Relaxed surfaces of CsGa5Sb6 (Pnn2)

Miller indices refer to the conventional cell with roughly a = 6.0 Å, b = 41.5 Å, c = 6.0 Å. A slab's termination, or an adsorbate's site, needn't be the most stable one. Unless it was free, the lattice is the bulk crystal's, which may come from another functional.

A (010) slab (4 Cs, 20 Ga and 24 Sb atoms), relaxed in r2SCAN+rVV10:
48
Lattice="6.0172 0 0 0 6.0177 0 0 0 57.1389" pbc="T T F"
Cs 5.018 0.185 8.476
Sb 4.021 3.154 10.395
Sb 1.968 5.206 10.395
Ga 2.99 1.167 11.933
Ga 6 4.175 11.933
Sb 1.421 2.606 13.494
Sb 4.592 5.777 13.497
Ga 3.007 4.192 14.924
Ga 6.016 1.184 15.148
Sb 4.477 2.716 16.581
Sb 1.532 5.662 16.58
Ga 3.004 1.179 18.128
Ga 6.013 4.189 18.128
Sb 1.532 2.716 19.674
Sb 4.478 5.661 19.675
Ga 6.012 1.182 21.106
Ga 3.005 4.189 21.331
Sb 4.59 2.604 22.762
Sb 1.419 5.775 22.756
Ga 3.008 1.175 24.322
Ga 0.001 4.186 24.322
Sb 1.965 3.141 25.852
Sb 4.053 5.23 25.853
Cs 1.111 0.066 28.071
Cs 4.119 3.075 29.068
Sb 4.973 0.132 31.287
Sb 1.044 2.221 31.286
Ga 3.01 1.177 32.816
Ga -0.001 4.184 32.817
Sb 4.427 2.766 34.383
Sb 1.581 5.612 34.377
Ga 6.013 1.18 35.808
Ga 3.003 4.191 36.033
Sb 1.469 2.653 37.464
Sb 4.541 5.725 37.465
Ga 3.005 1.18 39.011
Ga 6.013 4.188 39.011
Sb 4.54 2.653 40.559
Sb 1.468 5.725 40.558
Ga 3.008 4.192 41.99
Ga 6.016 1.183 42.215
Sb 1.584 2.768 43.642
Sb 4.43 5.615 43.645
Ga 2.991 1.166 45.206
Ga 5.999 4.176 45.206
Sb 1.012 0.145 46.743
Sb 4.977 2.197 46.744
Cs 2.009 3.194 48.663
